Relaxed point defects in SrPO4H (P-1)

Each is one defect in a periodic cell, named by the atoms that it adds and removes. Nearby atoms may have rearranged, and its site needn't be the most stable one. Unless it was free, the lattice is the bulk crystal's, which may come from another functional.

One O vacancy (H12O47P12Sr12, charge +2), loosely relaxed in r2SCAN:
83
Lattice="7.1322 -6.7618 0.0049 -2.0733 -7.3446 6.9312 -5.579 -6.2592 -6.945" pbc="T T T"
O 2.169 -12.41 -5.72
O 0.766 -9.749 -5.357
P -3.884 -6.636 -5.395
Sr -3.985 -9.986 -5.22
P -0.406 -8.853 -4.971
O -2.656 -5.723 -4.901
Sr -0.13 -12.076 -4.842
O -1.494 -9.669 -4.255
O -0.178 -14.475 -4.245
O -4.178 -7.601 -4.233
O 0.024 -7.622 -4.197
H -2.508 -12.405 -3.912
H -2.401 -5.741 -3.884
H -3.443 -7.485 -3.023
O 1.411 -12.069 -2.811
O -1.773 -12.277 -2.712
O -1.661 -5.561 -2.659
O -4.374 -10.102 -2.613
O 2.895 -10.042 -2.523
Sr 1.282 -14.47 -2.227
O -3.286 -14.207 -2.052
Sr 1.465 -7.818 -2.049
O -3.201 -7.454 -1.997
P 1.829 -10.954 -1.888
P -5.465 -10.906 -1.891
Sr -1.94 -16.576 -1.696
P -2.075 -13.267 -1.579
Sr -1.906 -9.906 -1.591
Sr -1.65 -3.172 -1.607
O 0.52 -16.755 -1.456
P -1.954 -6.569 -1.533
O 0.655 -10.113 -1.37
O -0.96 -14.22 -1.254
O -0.848 -7.545 -1.243
O 2.604 -4.797 -0.818
H 3.585 -5.254 -0.634
H 3.354 -11.976 -0.494
H -3.99 -11.903 -0.502
O 2.413 -11.562 -0.533
O -4.876 -11.402 -0.488
O -2.582 -12.446 -0.395
O 4.806 -5.787 -0.353
O -2.424 -5.776 -0.308
O -5.474 -14.837 0.359
O 2.036 -7.884 0.372
O -3.077 -15.762 0.531
H -3.989 -15.322 0.509
O 4.356 -8.952 0.494
H 3.489 -8.432 0.506
O -3.217 -8.853 0.606
H -3.697 -8.019 0.724
O 0.145 -12.762 1.239
O 0.483 -6.036 1.203
Sr 1.274 -10.267 1.384
O -1.324 -10.211 1.378
O -0.906 -3.471 1.383
P 1.555 -7.027 1.55
Sr 1.131 -17.4 1.734
P 5.025 -9.423 1.873
Sr -2.221 -12.568 2.041
P -2.468 -9.393 1.956
O 2.791 -6.138 2.023
Sr -1.771 -5.781 2.157
P 0.933 -13.356 2.343
O 2.313 -12.635 2.366
O 1.08 -14.843 2.486
O 4.008 -10.314 2.6
O -3.49 -10.294 2.664
O 1.202 -8.01 2.678
O -2.042 -8.201 2.771
H 2.865 -12.699 3.265
O 0.152 -12.887 3.743
H 2.055 -14.888 3.855
H 2.013 -7.924 3.9
O 1.2 -10.611 4.174
O 3.714 -12.83 4.34
O -0.33 -5.85 4.252
P 0.166 -11.557 4.72
O 2.166 -14.812 4.839
O -1.225 -11 4.754
Sr -0.4 -8.256 4.809
P 3.368 -13.885 5.403
O -2.675 -8.091 5.742

One O vacancy (H12O47P12Sr12, charge +1, atomic moments summing to 0.3 μB), loosely relaxed in r2SCAN:
83
Lattice="7.1322 -6.7618 0.0049 -2.0733 -7.3446 6.9312 -5.579 -6.2592 -6.945" pbc="T T T"
O 2.155 -12.4 -5.731
O 0.756 -9.762 -5.371
P -3.898 -6.623 -5.41
Sr -4.025 -9.993 -5.222
P -0.424 -8.876 -4.995
Sr -0.092 -12.118 -4.785
O -1.52 -9.689 -4.286
O -4.184 -7.578 -4.237
O -0.014 -7.645 -4.214
O -0.192 -14.532 -4.133
H -2.398 -5.699 -3.955
H -2.512 -12.387 -3.934
H -3.444 -7.418 -3.077
O 1.419 -12.105 -2.76
O -1.756 -12.257 -2.733
O -1.591 -5.515 -2.746
O -4.367 -10.124 -2.62
O 2.889 -10.044 -2.552
Sr 1.477 -7.808 -2.054
O -3.136 -7.394 -2.059
Sr 1.353 -14.47 -1.985
O -3.297 -14.147 -2.044
P -5.499 -10.947 -1.987
O 4.251 -7.463 -2.021
P 1.83 -10.944 -1.893
Sr -1.961 -16.534 -1.726
Sr -1.902 -9.84 -1.662
Sr -1.661 -3.146 -1.656
O 0.464 -16.814 -1.587
P -2.073 -13.219 -1.581
P -1.904 -6.499 -1.604
O 0.647 -10.098 -1.407
O -0.804 -7.469 -1.276
O -0.981 -14.183 -1.223
O 2.616 -4.809 -0.782
H -4.04 -11.907 -0.565
O -4.978 -11.522 -0.587
H 3.601 -5.252 -0.593
H 3.366 -11.921 -0.517
O 2.432 -11.494 -0.518
O -2.579 -12.354 -0.425
O -2.361 -5.638 -0.421
O 4.818 -5.783 -0.296
O -5.496 -14.842 0.353
O 2.064 -7.905 0.372
O -3.097 -15.773 0.51
H -4.011 -15.336 0.494
O 4.43 -8.912 0.53
H -3.952 -8.612 0.474
H 3.545 -8.43 0.524
O -2.909 -8.906 0.555
O 0.148 -12.83 1.242
O 0.47 -6.078 1.176
Sr 1.343 -10.292 1.457
P 1.561 -7.042 1.536
O -0.92 -3.52 1.473
Sr 1.16 -17.284 1.63
O -1.16 -10.267 1.647
P 5.023 -9.441 1.928
O -4.73 -13.052 1.972
Sr -2.215 -12.577 2.004
P -2.388 -9.417 1.976
O 2.783 -6.126 2.007
Sr -1.849 -5.875 2.053
P 0.897 -13.373 2.394
O 2.268 -12.65 2.45
O -3.491 -10.294 2.605
O 3.938 -10.325 2.568
O 0.967 -14.84 2.694
O 1.237 -8.018 2.679
O -2.041 -8.226 2.845
H 2.836 -12.716 3.342
O 0.056 -12.799 3.759
H 2.006 -14.858 3.925
H 2.006 -7.881 3.904
O -0.327 -5.861 4.094
O 1.191 -10.581 4.236
O 3.697 -12.815 4.387
P 0.148 -11.523 4.781
Sr -0.406 -8.241 4.802
O -1.218 -10.922 4.909
P 3.378 -13.874 5.455
O -2.658 -8.07 5.786

One Sr vacancy (H12O48P12Sr11, charge -2), loosely relaxed in r2SCAN:
83
Lattice="7.1322 -6.7618 0.0049 -2.0733 -7.3446 6.9312 -5.579 -6.2592 -6.945" pbc="T T T"
O 2.075 -12.594 -5.75
P -3.917 -6.7 -5.396
Sr -4.038 -10.016 -5.233
P -0.469 -8.858 -5.069
Sr -0.023 -12.003 -4.819
O -1.56 -9.675 -4.341
O -0.236 -14.428 -4.177
O 0.025 -7.719 -4.2
O -4.18 -7.644 -4.196
H -2.474 -5.663 -4.044
H -2.471 -12.435 -3.94
H -3.413 -7.462 -3.039
O -1.748 -12.274 -2.715
O 1.509 -12.086 -2.738
O -1.619 -5.498 -2.719
O -4.308 -10.161 -2.576
O 2.929 -9.994 -2.34
Sr 1.527 -7.766 -2.166
Sr 1.325 -14.486 -2.081
O -3.342 -14.117 -2.015
P -5.485 -10.983 -2.017
O -3.122 -7.423 -2.028
O 0.462 -16.826 -1.764
P 1.83 -10.91 -1.84
Sr -1.738 -3.052 -1.789
P -2.087 -13.232 -1.56
Sr -1.876 -9.861 -1.581
P -1.908 -6.48 -1.582
Sr -1.962 -16.682 -1.464
O 0.587 -10.097 -1.49
O -0.798 -7.447 -1.259
O -1.007 -14.23 -1.239
O -5.076 -11.601 -0.623
H -4.129 -11.893 -0.517
H 3.485 -5.085 -0.499
O 2.595 -4.581 -0.516
O -2.549 -12.371 -0.389
H 3.259 -11.911 -0.433
O 2.335 -11.492 -0.427
O -2.399 -5.661 -0.384
O 4.886 -5.672 -0.338
O 1.951 -14.536 0.335
O 2.091 -7.931 0.348
O -5.543 -14.954 0.375
O -3.169 -15.585 0.524
H -4.15 -15.272 0.501
O 4.427 -8.988 0.538
H 3.534 -8.508 0.496
O -3.016 -9.025 0.585
H -3.933 -8.549 0.589
O 0.494 -6.136 1.2
O -1.46 -17.092 1.3
O 0.282 -12.862 1.27
O -1.062 -10.242 1.35
P 1.597 -7.099 1.53
P 1.412 -13.815 1.554
Sr 1.364 -10.486 1.718
O -0.944 -3.515 1.653
O -4.69 -13.208 1.91
P -2.25 -9.465 1.914
O 2.615 -12.845 2.05
P 4.981 -9.407 1.987
O 2.813 -6.168 2.005
Sr -2.041 -12.654 2.089
Sr -1.847 -5.852 2.069
O 1.145 -14.78 2.699
O -3.122 -10.393 2.741
O 3.881 -10.241 2.659
O -1.836 -8.228 2.689
O 1.301 -8.078 2.678
H 2.862 -12.858 3.045
H 1.783 -14.681 3.8
H 2.002 -7.908 3.918
O -0.278 -5.875 4.011
O -0.472 -12.665 4.196
O 3.647 -12.765 4.292
O 0.979 -10.588 4.326
O 2.077 -14.675 4.868
Sr -0.424 -8.223 4.866
P -0.096 -11.45 5.011
P 3.293 -13.804 5.372
O -1.291 -10.606 5.414
O -2.741 -8.035 5.632

One Sr vacancy (H12O48P12Sr11, charge -1, atomic moments summing to 0.9 μB), loosely relaxed in r2SCAN:
83
Lattice="7.1322 -6.7618 0.0049 -2.0733 -7.3446 6.9312 -5.579 -6.2592 -6.945" pbc="T T T"
O 2.112 -12.611 -5.775
P -3.884 -6.73 -5.397
P -0.496 -8.874 -5.066
O -2.602 -5.882 -5.013
Sr -0.022 -12.071 -4.816
O -1.586 -9.666 -4.339
O -0.223 -14.461 -4.162
O -4.175 -7.665 -4.206
O 0.009 -7.719 -4.219
H -2.455 -5.681 -4.035
H -2.478 -12.43 -3.942
H -3.406 -7.481 -3.031
O 1.525 -12.076 -2.771
O -1.74 -12.264 -2.724
O -1.622 -5.506 -2.731
O -4.309 -10.15 -2.552
O 2.938 -9.99 -2.339
Sr 1.333 -14.5 -2.061
Sr 1.526 -7.744 -2.123
O -3.323 -14.115 -2.018
P -5.492 -10.98 -2.019
O -3.127 -7.428 -2.025
O 0.448 -16.833 -1.761
P 1.839 -10.913 -1.848
Sr -1.716 -3.053 -1.772
Sr -1.995 -16.63 -1.626
P -2.076 -13.217 -1.563
P -1.914 -6.48 -1.589
O 0.591 -10.113 -1.495
Sr -1.885 -9.871 -1.528
O -0.801 -7.448 -1.272
O -0.997 -14.213 -1.238
O -5.09 -11.635 -0.637
H -4.139 -11.905 -0.526
H 3.486 -5.055 -0.495
O 2.583 -4.579 -0.516
O -2.542 -12.355 -0.395
H 3.265 -11.925 -0.447
O 2.334 -11.515 -0.446
O -2.398 -5.658 -0.392
O 4.901 -5.621 -0.332
O -5.497 -14.97 0.37
O 1.926 -14.545 0.355
O 2.088 -7.952 0.36
O -3.145 -15.666 0.496
H -4.13 -15.329 0.462
O 4.432 -8.959 0.538
H 3.528 -8.498 0.501
O -3.025 -8.986 0.606
H -3.954 -8.529 0.606
O 0.49 -6.152 1.188
O 0.268 -12.861 1.267
O -1.081 -10.226 1.343
O -1.424 -17.107 1.429
P 1.594 -7.108 1.535
P 1.395 -13.813 1.57
O -0.957 -3.532 1.621
Sr 1.364 -10.486 1.697
Sr 1.499 -3.787 1.713
P -2.264 -9.45 1.925
P 4.979 -9.42 1.974
O 2.809 -6.171 2.002
O 2.606 -12.854 2.053
Sr -2.044 -12.619 2.082
Sr -1.855 -5.86 2.059
O 3.866 -10.242 2.641
O 1.117 -14.766 2.726
O -3.139 -10.382 2.742
O -1.842 -8.233 2.724
O 1.295 -8.078 2.689
H 2.859 -12.86 3.042
H 1.788 -14.66 3.834
H 2.005 -7.897 3.917
O -0.277 -5.855 3.982
O -0.483 -12.649 4.191
O 3.655 -12.754 4.287
O 0.994 -10.586 4.325
O 2.087 -14.652 4.895
Sr -0.416 -8.2 4.867
P -0.092 -11.437 5.008
P 3.306 -13.769 5.385
O -1.283 -10.583 5.404
O -2.729 -7.997 5.672

One H vacancy (H11O48P12Sr12, charge -1), loosely relaxed in r2SCAN:
83
Lattice="7.1322 -6.7618 0.0049 -2.0733 -7.3446 6.9312 -5.579 -6.2592 -6.945" pbc="T T T"
O 2.182 -12.455 -5.793
O 0.793 -9.788 -5.384
P -3.769 -6.584 -5.43
Sr -4.04 -9.923 -5.288
P -0.411 -8.939 -4.994
Sr -0.076 -12.142 -4.895
O -1.51 -9.805 -4.355
O -4.134 -7.553 -4.266
O -0.245 -14.509 -4.152
O -0.041 -7.774 -4.106
H -2.49 -12.416 -3.919
H -3.317 -7.282 -3.088
O 1.422 -12.049 -2.81
O -1.786 -12.244 -2.708
O -4.376 -10.061 -2.652
O 2.906 -10.022 -2.519
O -1.347 -5.425 -2.507
Sr 1.376 -14.453 -2.136
Sr 1.459 -7.686 -2.071
O -3.061 -7.305 -2.086
O -3.309 -14.16 -2.033
P -5.479 -10.9 -1.985
O 4.126 -7.328 -2.044
P 1.808 -10.902 -1.901
O 0.445 -16.796 -1.661
Sr -2.034 -16.591 -1.698
Sr -1.883 -9.8 -1.689
Sr -1.681 -3.08 -1.665
P -2.087 -13.228 -1.564
O 0.613 -10.058 -1.475
P -1.839 -6.438 -1.506
O -0.977 -14.196 -1.267
O -0.834 -7.491 -1.099
O -4.926 -11.362 -0.558
H 3.316 -11.921 -0.488
H -4.026 -11.844 -0.519
O 2.37 -11.48 -0.523
H 3.485 -5.045 -0.512
O 2.584 -4.565 -0.537
O -2.586 -12.4 -0.385
O 4.893 -5.615 -0.384
O -2.455 -5.667 -0.319
O -5.433 -14.9 0.349
O 1.872 -14.689 0.327
O 2.054 -7.926 0.363
O -3.048 -15.736 0.543
H -4.004 -15.337 0.507
O -2.969 -9.001 0.543
O 4.382 -8.919 0.536
H -3.878 -8.525 0.515
H 3.46 -8.474 0.512
O 0.21 -12.981 1.266
O 0.491 -6.103 1.25
P 1.346 -13.923 1.539
O -0.979 -3.524 1.531
O -1.197 -10.358 1.571
P 1.577 -7.095 1.557
Sr 1.275 -10.566 1.665
Sr 1.232 -17.509 1.794
O -4.676 -13.03 1.879
P 4.954 -9.437 1.939
O 2.554 -12.969 2.019
P -2.367 -9.464 1.953
O 2.826 -6.209 2.013
Sr -1.838 -5.882 2.098
Sr -2.216 -12.705 2.172
O 3.864 -10.301 2.592
O 1.097 -14.946 2.661
O -3.458 -10.274 2.667
O 1.258 -8.089 2.686
O -1.941 -8.253 2.752
H 2.835 -12.952 3.012
H 1.795 -14.74 3.871
H 1.996 -7.922 3.908
O -0.393 -12.66 4.147
O -0.266 -5.863 4.149
O 3.62 -12.786 4.231
O 1.034 -10.58 4.302
Sr -0.41 -8.243 4.868
P -0.055 -11.441 4.967
O -1.265 -10.596 5.33
P 3.295 -13.786 5.352
O -2.75 -8.014 5.649

One P vacancy (H12O48P11Sr12, charge -4, atomic moments summing to 0.8 μB), loosely relaxed in r2SCAN:
83
Lattice="7.1322 -6.7618 0.0049 -2.0733 -7.3446 6.9312 -5.579 -6.2592 -6.945" pbc="T T T"
O 2.278 -12.398 -5.542
O 0.725 -9.8 -5.329
P -3.743 -6.617 -5.296
Sr -4.114 -10.053 -5.129
P -0.514 -8.998 -4.96
Sr -0.037 -12.159 -4.754
O -0.367 -14.462 -4.314
O -1.576 -9.913 -4.339
O -3.991 -7.611 -4.164
O -0.269 -7.794 -4.093
H -2.2 -5.604 -3.966
H -2.522 -12.434 -3.878
H -3.458 -7.369 -2.89
O 3.014 -10.133 -2.795
O -1.559 -5.378 -2.737
O -1.742 -12.296 -2.632
O 1.471 -12.187 -2.634
O -4.281 -10.378 -2.595
Sr 1.695 -7.641 -2.297
O -3.278 -14.217 -2.054
P -5.548 -11.004 -2.016
P 1.892 -10.864 -2.045
O 4.175 -7.356 -2.031
O -3.053 -7.304 -1.924
Sr -1.65 -2.848 -1.916
O 0.724 -9.92 -1.831
Sr -1.97 -16.669 -1.663
O 0.465 -16.837 -1.593
P -1.819 -6.356 -1.577
P -2.14 -13.25 -1.5
Sr -1.825 -9.811 -1.543
O -0.668 -7.273 -1.29
O -1.05 -14.178 -1.024
O -5.165 -11.808 -0.671
H -4.178 -12.043 -0.552
H 3.455 -11.603 -0.557
O 2.501 -11.212 -0.588
Sr 1.323 -13.728 -0.362
O -2.766 -12.436 -0.373
O -2.299 -5.491 -0.4
H 3.512 -5.08 -0.399
O 2.532 -4.613 -0.433
O 4.781 -5.59 -0.288
O -4.71 -8.957 0.071
O -5.433 -14.812 0.414
O -0.15 -11.737 0.373
H -3.797 -8.809 0.365
O 2.095 -7.914 0.363
O -3.131 -15.852 0.541
H -4.047 -15.395 0.515
O 4.343 -9.206 0.477
H 3.521 -8.616 0.454
O -2.119 -8.93 0.726
O 0.44 -6.191 1.277
Sr 1.22 -17.158 1.509
P 1.576 -7.124 1.557
O 2.509 -12.87 1.749
O -0.977 -3.609 1.659
Sr 1.476 -10.58 1.821
P 4.948 -9.505 1.948
O -4.539 -13.078 1.966
Sr -1.722 -12.87 1.968
O 0.288 -14.687 2.077
P -2.128 -9.54 2.125
O 2.773 -6.182 2.072
Sr -2.054 -6.066 2.088
H 1.107 -14.174 2.179
O -0.933 -10.497 2.291
O -3.411 -10.341 2.443
H 2.528 -13.114 2.687
O 3.883 -10.324 2.694
O 1.301 -8.124 2.703
O -2.019 -8.395 3.141
H 1.992 -7.979 3.868
O -0.469 -5.842 3.994
O -0.375 -12.578 4.193
O 3.642 -12.759 4.364
O 1.084 -10.541 4.518
Sr -0.441 -8.134 4.996
P -0.051 -11.402 5.094
P 3.218 -13.783 5.423
O -1.267 -10.553 5.448
O 4.365 -14.679 5.891

One interstitial O atom (H12O49P12Sr12, charge -2), loosely relaxed in r2SCAN:
85
Lattice="7.1322 -6.7618 0.0049 -2.0733 -7.3446 6.9312 -5.579 -6.2592 -6.945" pbc="T T T"
O 2.184 -12.29 -5.693
P -3.824 -6.474 -5.383
O 0.627 -9.74 -5.306
P -0.623 -8.955 -4.931
Sr -0.125 -12.097 -4.827
O -1.703 -9.895 -4.402
O -4.112 -7.513 -4.289
O -0.236 -14.487 -4.212
O -0.381 -7.803 -3.993
H -2.509 -12.433 -3.894
H -2.368 -5.545 -3.897
H -3.348 -7.416 -3.016
O 1.431 -12.181 -2.777
O 2.884 -10.099 -2.799
O -1.823 -12.277 -2.648
O -4.485 -10.061 -2.612
O -1.64 -5.468 -2.645
Sr 1.313 -14.538 -2.131
P 1.809 -10.899 -2.065
Sr 1.564 -7.695 -2.115
O -3.366 -14.183 -1.999
O -3.117 -7.423 -2.017
O 4.057 -7.228 -1.967
Sr -1.627 -2.971 -1.982
P -5.527 -10.962 -1.942
O 0.603 -10.027 -1.781
O 0.396 -16.91 -1.468
P -2.126 -13.292 -1.537
P -1.932 -6.456 -1.509
Sr -1.834 -9.807 -1.398
O -1.035 -14.292 -1.265
O 0.832 -3.243 -1.234
O -0.812 -7.382 -1.143
H 3.309 -11.767 -0.58
O -4.921 -11.484 -0.561
O 2.417 -11.261 -0.626
H -3.999 -11.926 -0.504
H 3.586 -5.075 -0.466
O 2.655 -4.634 -0.453
O 5.002 -5.516 -0.368
O -2.6 -12.496 -0.32
O -2.492 -5.661 -0.33
O 1.562 -14.699 0.282
O -5.38 -14.584 0.332
O 2.102 -7.954 0.376
H -4.062 -15.216 0.512
O 4.444 -9.062 0.506
H 3.57 -8.549 0.461
O -3.165 -15.725 0.575
O -3.034 -9.21 0.837
O 0.257 -12.586 0.926
O -0.695 -9.903 0.911
O 0.5 -6.168 1.291
Sr 0.969 -17.102 1.417
P 1.061 -13.784 1.37
Sr 1.48 -10.512 1.642
P 1.613 -7.138 1.568
Sr 1.483 -3.766 1.662
O -0.959 -3.607 1.681
P -1.865 -9.498 1.804
O 2.381 -13.073 2.01
O -4.691 -12.885 2.034
P 4.981 -9.474 1.959
H -3.981 -8.922 2.024
O 2.843 -6.221 2.03
Sr -1.904 -12.9 2.104
Sr -1.918 -5.945 2.099
O 0.296 -14.59 2.405
O 3.865 -10.276 2.648
O -1.561 -8.251 2.64
O 1.359 -8.132 2.714
O -2.21 -10.622 2.795
O 2.627 -15.958 2.852
H 2.591 -13.09 2.988
H 2.248 -15.218 3.377
H 1.978 -7.96 3.907
O -0.333 -5.884 4.15
O 3.581 -12.786 4.198
O -0.582 -12.623 4.317
O 0.926 -10.592 4.39
Sr -0.434 -8.274 4.84
P -0.114 -11.452 5.135
P 3.234 -13.774 5.34
Sr 3.462 -10.436 5.286
O -2.76 -7.989 5.593

One interstitial O atom (H12O49P12Sr12, charge -1, atomic moments summing to 0.9 μB), loosely relaxed in r2SCAN:
85
Lattice="7.1322 -6.7618 0.0049 -2.0733 -7.3446 6.9312 -5.579 -6.2592 -6.945" pbc="T T T"
O 2.184 -12.308 -5.709
P -3.823 -6.486 -5.387
O 0.627 -9.763 -5.319
P -0.617 -8.979 -4.926
Sr -0.127 -12.125 -4.844
O -1.699 -9.915 -4.389
O -4.11 -7.513 -4.282
O -0.219 -14.503 -4.173
O -0.366 -7.848 -3.962
H -2.509 -12.443 -3.901
H -2.364 -5.541 -3.909
H -3.37 -7.373 -3.02
O 1.429 -12.16 -2.789
O 2.892 -10.084 -2.753
O -1.814 -12.287 -2.662
O -1.602 -5.463 -2.668
O -4.463 -10.06 -2.614
Sr 1.322 -14.518 -2.102
P 1.799 -10.892 -2.053
Sr 1.549 -7.676 -2.097
O -3.354 -14.185 -1.991
O -3.125 -7.38 -2.019
O 4.05 -7.242 -1.99
P -5.515 -10.949 -1.938
O 0.591 -10.02 -1.772
Sr -1.672 -3.023 -1.779
Sr -2.093 -16.691 -1.622
Sr -1.863 -9.807 -1.586
O 0.412 -16.887 -1.476
P -2.118 -13.284 -1.533
P -1.922 -6.435 -1.523
O 0.821 -3.234 -1.318
O -1.027 -14.275 -1.232
O -0.828 -7.386 -1.139
H 3.284 -11.768 -0.577
O -4.918 -11.479 -0.558
O 2.387 -11.28 -0.608
H -3.99 -11.912 -0.506
H 3.549 -5.09 -0.502
O 2.613 -4.659 -0.506
O -2.461 -5.595 -0.36
O 4.971 -5.538 -0.377
O -2.595 -12.466 -0.331
O 1.586 -14.699 0.303
O -5.379 -14.613 0.336
O 2.069 -7.968 0.386
H -4.074 -15.224 0.529
O 4.403 -9.001 0.537
H 3.507 -8.51 0.502
O -3.164 -15.719 0.599
O -3.013 -9.178 0.736
O -0.675 -9.928 0.898
O 0.267 -12.594 0.981
O 0.486 -6.163 1.288
Sr 0.973 -17.131 1.445
P 1.09 -13.796 1.403
P 1.592 -7.137 1.578
Sr 1.494 -3.766 1.646
O -0.96 -3.567 1.598
Sr 1.534 -10.522 1.693
P -1.872 -9.453 1.713
O 2.415 -13.094 2.03
O -4.691 -12.888 2.024
P 4.983 -9.457 1.959
O 2.831 -6.231 2.027
Sr -1.929 -12.997 2.055
Sr -1.898 -5.896 2.099
H -4.01 -8.828 2.153
O 0.33 -14.627 2.425
O -2.268 -10.631 2.633
O -1.569 -8.256 2.591
O 3.903 -10.302 2.655
O 1.328 -8.128 2.724
O 2.667 -16 2.927
H 2.639 -13.088 3.016
H 2.28 -15.303 3.539
H 1.98 -7.957 3.928
O -0.333 -5.865 4.146
O 3.59 -12.797 4.202
O -0.587 -12.596 4.221
O 0.942 -10.585 4.361
Sr -0.432 -8.245 4.861
P -0.116 -11.447 5.075
P 3.229 -13.788 5.338
O -2.774 -8.011 5.597

One interstitial Sr atom (H12O48P12Sr13, charge +2), loosely relaxed in r2SCAN:
85
Lattice="7.1322 -6.7618 0.0049 -2.0733 -7.3446 6.9312 -5.579 -6.2592 -6.945" pbc="T T T"
O -4.778 -5.809 -5.764
P -3.695 -6.795 -5.419
O 0.774 -9.942 -5.072
Sr -0.019 -12.306 -4.957
O -2.465 -5.911 -4.904
P -0.46 -9.042 -4.848
O -4.064 -7.737 -4.268
O -1.612 -9.725 -4.17
O 0.051 -7.737 -4.25
O -0.128 -14.615 -4.117
H -2.468 -12.43 -3.945
H -2.194 -5.883 -3.859
H -3.266 -7.578 -3.034
O 1.642 -12.004 -2.917
O -1.827 -12.23 -2.719
O -1.606 -5.552 -2.686
O -4.485 -10.034 -2.51
O 2.987 -9.969 -2.356
Sr 1.474 -14.419 -2.251
O -3.333 -14.164 -2.017
Sr 1.538 -7.733 -2.024
O -3.079 -7.485 -2.025
P 1.873 -10.921 -1.873
P -5.559 -10.871 -1.815
P -2.134 -13.213 -1.592
O 0.632 -10.143 -1.479
Sr -1.866 -9.898 -1.547
P -1.885 -6.542 -1.531
Sr -1.615 -3.095 -1.498
O 0.375 -16.746 -1.407
O -0.979 -14.177 -1.37
O -0.765 -7.486 -1.212
H 3.303 -11.988 -0.478
O 2.366 -11.572 -0.508
H 3.525 -5.018 -0.519
O 2.613 -4.564 -0.548
O -2.553 -12.434 -0.354
H -4.086 -11.817 -0.413
O -4.976 -11.35 -0.391
O -2.406 -5.721 -0.358
O 4.948 -5.549 -0.386
O -5.26 -14.99 0.348
O 2.011 -14.468 0.253
O 2.033 -8.031 0.414
H -3.87 -15.529 0.461
Sr -0.383 -15.4 0.516
H -3.84 -8.485 0.509
H 3.471 -8.435 0.532
O -2.948 -16.01 0.554
O -2.979 -9.021 0.584
O 4.443 -8.756 0.557
O 0.519 -6.136 1.249
O 0.313 -13.002 1.322
O -0.964 -3.537 1.365
O -1.159 -10.292 1.544
P 1.58 -13.801 1.569
Sr 1.298 -10.45 1.57
P 1.594 -7.131 1.572
Sr 1.542 -3.821 1.688
P 5.011 -9.446 1.876
P -2.365 -9.465 1.985
O 2.867 -6.26 1.982
O 2.675 -12.836 2.085
Sr -1.769 -5.905 2.074
Sr 1.343 -17.801 2.182
Sr -1.989 -12.576 2.21
O 1.304 -14.976 2.539
O 3.899 -10.316 2.478
O -3.384 -10.379 2.699
O 1.251 -8.07 2.742
O -1.997 -8.255 2.806
H 3.003 -12.881 3.111
H 1.941 -14.757 3.922
H 1.934 -7.905 3.91
O 3.696 -12.814 4.229
O -0.44 -12.724 4.186
O 1.007 -10.654 4.224
O -0.401 -5.806 4.311
O 2.082 -14.634 4.917
Sr 3.375 -10.405 4.908
Sr -0.441 -8.245 4.873
P -0.059 -11.485 4.963
O -1.254 -10.618 5.319
P 3.344 -13.771 5.388
O -2.727 -8.005 5.734

One interstitial Sr atom (H12O48P12Sr13, charge +1, atomic moments summing to 0.4 μB), loosely relaxed in r2SCAN:
85
Lattice="7.1322 -6.7618 0.0049 -2.0733 -7.3446 6.9312 -5.579 -6.2592 -6.945" pbc="T T T"
O -4.778 -5.848 -5.751
P -3.701 -6.841 -5.414
Sr 0.011 -12.321 -4.952
O -2.429 -5.99 -4.956
O 0.7 -9.964 -4.928
P -0.506 -9.035 -4.769
O -4.081 -7.755 -4.244
O 0.014 -7.721 -4.2
O -0.09 -14.611 -4.139
O -1.7 -9.651 -4.089
H -2.443 -12.437 -3.948
H -2.188 -5.924 -3.914
H -3.277 -7.596 -3.026
O -1.755 -12.273 -2.751
O 1.622 -12.045 -2.84
O -1.608 -5.572 -2.715
O -4.441 -10.082 -2.52
O 2.946 -9.944 -2.389
Sr 1.474 -14.469 -2.206
O -3.306 -14.168 -2.018
Sr 1.519 -7.725 -2.045
O -3.08 -7.498 -2.018
O 4.161 -7.297 -1.999
P -5.562 -10.915 -1.884
P 1.863 -10.906 -1.862
P -2.075 -13.241 -1.608
P -1.885 -6.545 -1.552
Sr -1.632 -3.096 -1.555
O 0.382 -16.77 -1.524
Sr -1.879 -9.931 -1.5
O -0.958 -14.242 -1.371
O 0.622 -10.133 -1.443
O -0.773 -7.488 -1.197
O 2.595 -4.567 -0.551
H -4.092 -11.908 -0.534
H 3.325 -11.943 -0.477
O -5.006 -11.503 -0.496
O 2.411 -11.486 -0.482
H 3.51 -5.013 -0.516
O -2.49 -12.425 -0.394
O -2.386 -5.696 -0.389
O 4.942 -5.553 -0.365
O 2.025 -14.373 0.279
O -5.314 -15.059 0.352
O 2.05 -8.022 0.409
H -3.873 -15.591 0.493
O 4.453 -8.778 0.547
H -3.895 -8.457 0.541
H 3.489 -8.442 0.525
O -2.968 -16.068 0.61
Sr -0.366 -15.43 0.635
O -3.03 -9.002 0.599
O 0.524 -6.141 1.221
O 0.331 -12.884 1.307
O -0.967 -3.562 1.36
O -1.178 -10.28 1.491
P 1.58 -13.695 1.577
Sr 1.296 -10.415 1.569
P 1.603 -7.126 1.565
Sr 1.536 -3.828 1.705
P 5.026 -9.45 1.877
P -2.374 -9.462 1.975
O 2.862 -6.238 1.981
Sr -1.782 -5.908 2.048
Sr 1.353 -17.824 2.133
O 2.697 -12.734 2.09
Sr -1.988 -12.592 2.168
O 3.901 -10.285 2.499
O 1.292 -14.812 2.596
O -3.363 -10.387 2.708
O 1.26 -8.062 2.736
O -1.983 -8.263 2.803
H 2.996 -12.813 3.107
H 1.907 -14.688 3.925
H 1.962 -7.907 3.918
O -0.454 -12.707 4.179
O 1.012 -10.639 4.238
O -0.391 -5.817 4.18
O 3.697 -12.805 4.255
Sr -0.432 -8.225 4.888
P -0.066 -11.472 4.957
Sr 3.415 -10.401 4.961
O -1.258 -10.6 5.311
P 3.34 -13.768 5.405
O -2.722 -8.003 5.738
